Relaxed structures: F-43m AlSb(110) on Fm-3m CaO(100)

4 cells of AlSb(110) on 9 of CaO(100), with [1-12] along [01-3]; the film is strained by +1.0% and −4.8% in the plane and +1.5% along its normal. The learned potential PET-MAD placed the film on the substrate, for up to three pairs of terminations. DFT then relaxed up to 6 Å on each side of the interface, with the rest of the substrate held and the rest of the film rigid, and the same atoms of each slab alone.

The interface (44 Al, 72 Ca, 72 O and 44 Sb atoms), relaxed in r2SCAN+rVV10:
232
Lattice="3.3892 6.7783 0 -13.5567 3.3892 0 0 0 56" pbc="T T F"
Ca -5.083 1.692 6.869
Ca -1.694 1.692 6.869
O -10.168 3.386 6.9
O -6.779 3.386 6.9
O -3.39 3.386 6.9
O -0.001 3.386 6.9
Ca -11.861 5.081 6.869
Ca -8.472 5.081 6.869
Ca -5.083 5.081 6.869
Ca -1.694 5.081 6.869
Ca 1.696 5.081 6.869
O -10.168 6.775 6.9
O -6.779 6.775 6.9
O -3.39 6.775 6.9
O -0.001 6.775 6.9
O 3.389 6.775 6.9
Ca -8.472 8.47 6.869
Ca -5.083 8.47 6.869
O -5.085 1.694 9.245
O -1.695 1.694 9.245
Ca -10.167 3.388 9.235
Ca -6.778 3.388 9.235
Ca -3.388 3.388 9.235
Ca 0.001 3.388 9.235
O -11.863 5.084 9.245
O -8.474 5.084 9.245
O -5.085 5.084 9.245
O -1.695 5.084 9.245
O 1.694 5.084 9.245
Ca -10.167 6.777 9.235
Ca -6.778 6.777 9.235
Ca -3.388 6.777 9.235
Ca 0.001 6.777 9.235
Ca 3.39 6.777 9.235
O -8.474 8.473 9.245
O -5.085 8.473 9.245
O 0 0 11.627
Ca -5.084 1.695 11.627
Ca -1.695 1.695 11.627
O -10.167 3.389 11.627
O -6.778 3.389 11.627
O -3.389 3.389 11.627
O 0 3.389 11.627
Ca -11.862 5.084 11.627
Ca -8.473 5.084 11.627
Ca -5.084 5.084 11.627
Ca -1.695 5.084 11.627
Ca 1.695 5.084 11.627
O -10.167 6.778 11.627
O -6.778 6.778 11.627
O -3.389 6.778 11.627
O 0 6.778 11.627
Ca -8.473 8.473 11.627
Ca -5.084 8.473 11.627
Ca 0 0 14.023
O -5.084 1.695 14.023
O -1.695 1.695 14.023
Ca -10.167 3.389 14.023
Ca -6.778 3.389 14.023
Ca -3.389 3.389 14.023
Ca 0 3.389 14.023
O -11.862 5.084 14.023
O -8.473 5.084 14.023
O -5.084 5.084 14.023
O -1.695 5.084 14.023
O 1.695 5.084 14.023
Ca -10.167 6.778 14.023
Ca -6.778 6.778 14.023
Ca -3.389 6.778 14.023
Ca 0 6.778 14.023
O -8.473 8.473 14.023
O -5.084 8.473 14.023
O 0 0 16.42
Ca -5.084 1.695 16.42
Ca -1.695 1.695 16.42
O -10.167 3.389 16.42
O -6.778 3.389 16.42
O -3.389 3.389 16.42
O 0 3.389 16.42
Ca -11.862 5.084 16.42
Ca -8.473 5.084 16.42
Ca -5.084 5.084 16.42
Ca -1.695 5.084 16.42
Ca 1.695 5.084 16.42
O -10.167 6.778 16.42
O -6.778 6.778 16.42
O -3.389 6.778 16.42
O 0 6.778 16.42
Ca -8.473 8.473 16.42
Ca -5.084 8.473 16.42
Ca 0 0 18.816
O -5.084 1.695 18.816
O -1.695 1.695 18.816
Ca -10.167 3.389 18.816
Ca -6.778 3.389 18.816
Ca -3.389 3.389 18.816
Ca 0 3.389 18.816
O -11.862 5.084 18.816
O -8.473 5.084 18.816
O -5.084 5.084 18.816
O -1.695 5.084 18.816
O 1.695 5.084 18.816
Ca -10.167 6.778 18.816
Ca -6.778 6.778 18.816
Ca -3.389 6.778 18.816
Ca 0 6.778 18.816
O -8.473 8.473 18.816
O -5.084 8.473 18.816
Ca -8.478 5.074 21.113
Ca -5.08 1.702 21.197
Ca -1.691 1.705 21.186
O -3.395 3.399 21.2
O 0.01 3.387 21.202
Ca -11.863 5.075 21.229
Ca -5.084 5.074 21.235
Ca -1.692 5.079 21.197
Ca 1.68 5.087 21.179
O -10.13 6.737 21.239
O -3.398 6.782 21.207
O -0.005 6.782 21.182
Ca -8.47 8.472 21.222
Ca -5.073 8.489 21.228
O -10.158 10.157 21.189
O -10.13 3.415 21.263
O -6.818 3.431 21.261
O -6.813 6.74 21.255
O -5.054 1.7 23.47
O -1.684 1.678 23.458
O -11.854 5.042 23.524
O -1.687 5.094 23.5
O 1.68 5.106 23.45
Ca 0.004 6.781 23.541
O -8.505 8.438 23.501
O -5.072 8.488 23.497
Ca -0.036 0.012 23.55
Ca -3.356 3.387 23.6
Ca -0.009 3.403 23.628
O -5.102 5.085 23.563
Ca -6.675 6.835 23.636
Ca -3.35 6.759 23.577
Ca -10.273 6.872 23.614
Ca -10.254 3.302 23.748
Ca -6.704 3.295 23.739
O -8.544 5.008 24.597
Al -8.723 5.489 26.286
Sb -1.904 2.339 26.573
Sb -2.723 8.285 26.616
Sb -11.198 6.595 26.654
Sb -7.015 7.575 26.668
Al 0.48 1.549 27.33
Al -4.687 6.66 27.323
Al -0.389 7.456 27.408
Sb -8.619 4.029 28.728
Al -6.314 2.8 28.968
Al -1.992 3.6 28.96
Sb -4.39 4.68 29.021
Al -11.238 7.822 28.978
Al -6.99 8.807 28.993
Sb -0.102 5.494 29.09
Sb -9.439 9.788 29.073
Al -8.723 5.312 31.111
Al 0.566 1.136 31.249
Sb -1.834 2.194 31.211
Al -4.527 6.196 31.225
Sb -11.111 6.414 31.224
Al -0.3 7.054 31.243
Sb -6.907 7.296 31.193
Sb -2.692 8.137 31.196
Al -6.21 2.81 33.421
Al -1.974 3.657 33.421
Sb -8.597 3.886 33.421
Sb -4.361 4.733 33.421
Sb -0.124 5.58 33.421
Al -11.294 7.894 33.421
Al -7.057 8.741 33.421
Sb -9.444 9.816 33.421
Sb -1.819 2.191 35.635
Al -12.988 4.505 35.635
Al -8.752 5.352 35.635
Al -4.515 6.199 35.635
Sb -11.139 6.427 35.635
Al -0.279 7.047 35.635
Sb -6.903 7.275 35.635
Sb -2.666 8.122 35.635
Al -6.21 2.81 37.848
Al -1.974 3.657 37.848
Sb -8.597 3.886 37.848
Sb -4.361 4.733 37.848
Sb -0.124 5.58 37.848
Al -11.294 7.894 37.848
Al -7.057 8.741 37.848
Sb -9.444 9.816 37.848
Sb -1.819 2.191 40.061
Al -12.988 4.505 40.061
Al -8.752 5.352 40.061
Al -4.515 6.199 40.061
Sb -11.139 6.427 40.061
Al -0.279 7.047 40.061
Sb -6.903 7.275 40.061
Sb -2.666 8.122 40.061
Al -6.21 2.81 42.275
Al -1.974 3.657 42.275
Sb -8.597 3.886 42.275
Sb -4.361 4.733 42.275
Sb -0.124 5.58 42.275
Al -11.294 7.894 42.275
Al -7.057 8.741 42.275
Sb -9.444 9.816 42.275
Al 0.57 1.142 44.457
Sb -1.819 2.224 44.514
Al -8.75 5.379 44.457
Al -4.513 6.226 44.457
Sb -11.139 6.461 44.514
Al -0.277 7.073 44.457
Sb -6.902 7.308 44.514
Sb -2.666 8.155 44.514
Sb -8.591 3.881 46.643
Sb -4.354 4.728 46.643
Sb -0.118 5.575 46.643
Sb -9.438 9.812 46.643
Al -6.196 2.787 46.805
Al -1.96 3.634 46.805
Al -11.28 7.87 46.805
Al -7.043 8.718 46.805
Al 0.435 1.614 48.351
Al -8.885 5.85 48.351
Al -4.649 6.697 48.351
Al -0.412 7.545 48.351
Sb -6.144 1.558 49.188
Sb -1.908 2.405 49.188
Sb -11.228 6.642 49.188
Sb -6.991 7.489 49.188

The strained slab of F-43m AlSb(110) alone (44 Al and 44 Sb atoms), relaxed in r2SCAN+rVV10:
88
Lattice="3.3892 6.7783 0 -13.5567 3.3892 0 0 0 35.84" pbc="T T F"
Sb -6.138 1.56 6.571
Sb -1.901 2.408 6.571
Sb -11.222 6.645 6.57
Sb -6.986 7.492 6.571
Al 0.448 1.587 7.377
Al -8.873 5.823 7.378
Al -4.637 6.67 7.378
Al -0.4 7.517 7.378
Al -6.219 2.773 8.963
Al -1.982 3.62 8.963
Al -11.302 7.857 8.963
Al -7.066 8.704 8.963
Sb -8.61 3.867 9.113
Sb -4.373 4.714 9.114
Sb -0.137 5.561 9.114
Sb -9.457 9.798 9.113
Sb -1.825 2.216 11.249
Sb -11.146 6.453 11.249
Sb -6.909 7.301 11.249
Sb -2.673 8.148 11.249
Al 0.565 1.128 11.31
Al -8.755 5.364 11.31
Al -4.519 6.212 11.31
Al -0.282 7.059 11.31
Al -6.217 2.804 13.492
Al -1.98 3.651 13.492
Sb -8.604 3.88 13.492
Sb -4.368 4.727 13.492
Sb -0.131 5.574 13.492
Al -11.301 7.888 13.492
Al -7.064 8.735 13.492
Sb -9.451 9.811 13.492
Sb -1.826 2.185 15.706
Al -12.995 4.499 15.705
Al -8.759 5.346 15.705
Al -4.522 6.193 15.705
Sb -11.146 6.422 15.706
Al -0.286 7.041 15.705
Sb -6.91 7.269 15.706
Sb -2.673 8.116 15.706
Al -6.217 2.804 17.919
Al -1.98 3.651 17.919
Sb -8.604 3.88 17.919
Sb -4.368 4.727 17.919
Sb -0.131 5.574 17.919
Al -11.301 7.888 17.919
Al -7.064 8.735 17.919
Sb -9.451 9.811 17.919
Sb -1.826 2.185 20.132
Al -12.995 4.499 20.132
Al -8.759 5.346 20.132
Al -4.522 6.193 20.132
Sb -11.146 6.422 20.132
Al -0.286 7.041 20.132
Sb -6.91 7.269 20.132
Sb -2.673 8.116 20.132
Al -6.217 2.804 22.345
Al -1.98 3.651 22.345
Sb -8.604 3.88 22.346
Sb -4.368 4.727 22.346
Sb -0.131 5.574 22.346
Al -11.301 7.888 22.345
Al -7.064 8.735 22.345
Sb -9.451 9.811 22.346
Al 0.564 1.136 24.528
Al -8.757 5.373 24.528
Al -4.52 6.22 24.528
Al -0.284 7.067 24.528
Sb -1.826 2.219 24.585
Sb -11.146 6.455 24.585
Sb -6.909 7.302 24.585
Sb -2.673 8.15 24.585
Sb -8.598 3.875 26.713
Sb -4.361 4.722 26.713
Sb -0.125 5.57 26.713
Sb -9.445 9.806 26.713
Al -6.203 2.781 26.876
Al -1.967 3.628 26.876
Al -11.287 7.865 26.876
Al -7.05 8.712 26.876
Al 0.428 1.608 28.421
Al -8.892 5.844 28.421
Al -4.656 6.692 28.421
Al -0.419 7.539 28.421
Sb -6.151 1.552 29.259
Sb -1.915 2.399 29.259
Sb -11.235 6.636 29.259
Sb -6.998 7.483 29.259
